Relaxed structures from a DFT study of perovskite SrTiO3; (111) film at -3% biaxial strain

They can include metastable forms, forms that only their symmetry keeps from distorting, and reference structures, such as a clean host or a free molecule. Many lattices were held, and may come from another functional. Learned potentials proposed many of the starting structures, and made any amorphous part.

A crystal, started in the perovskite structure (SrTiO3), relaxed in PBEsol while clamped as a (111) film:
{"group": "C2/m", "cell": {"a": 9.249, "b": 5.34, "c": 5.541, "beta": 124.18}, "sites": [["O", "4i", 0.2495, 0.5, 0.2927], ["O", "8j", 0.0217, 0.2492, 0.7721], ["Sr", "4i", 0.2476, 0, 0.248], ["Ti", "2b", 0, 0.5, 0], ["Ti", "2c", 0, 0, 0.5]]}

A crystal, started in the perovskite structure (SrTiO3), relaxed in r2SCAN+rVV10 while clamped as a (111) film:
{"group": "C2/m", "cell": {"a": 9.26, "b": 5.346, "c": 5.544, "beta": 124.14}, "sites": [["O", "4i", 0.2496, 0.5, 0.287], ["O", "8j", 0.0187, 0.2493, 0.769], ["Sr", "4i", 0.248, 0, 0.2488], ["Ti", "2b", 0, 0.5, 0], ["Ti", "2c", 0, 0, 0.5]]}

A crystal, started in the perovskite structure (SrTiO3), relaxed in LDA while clamped as a (111) film:
{"group": "C2/m", "cell": {"a": 9.156, "b": 5.286, "c": 5.5, "beta": 124.16}, "sites": [["O", "4i", 0.2494, 0.5, 0.2957], ["O", "8j", 0.0234, 0.249, 0.7738], ["Sr", "4i", 0.2473, 0, 0.2477], ["Ti", "2b", 0, 0.5, 0], ["Ti", "2c", 0, 0, 0.5]]}
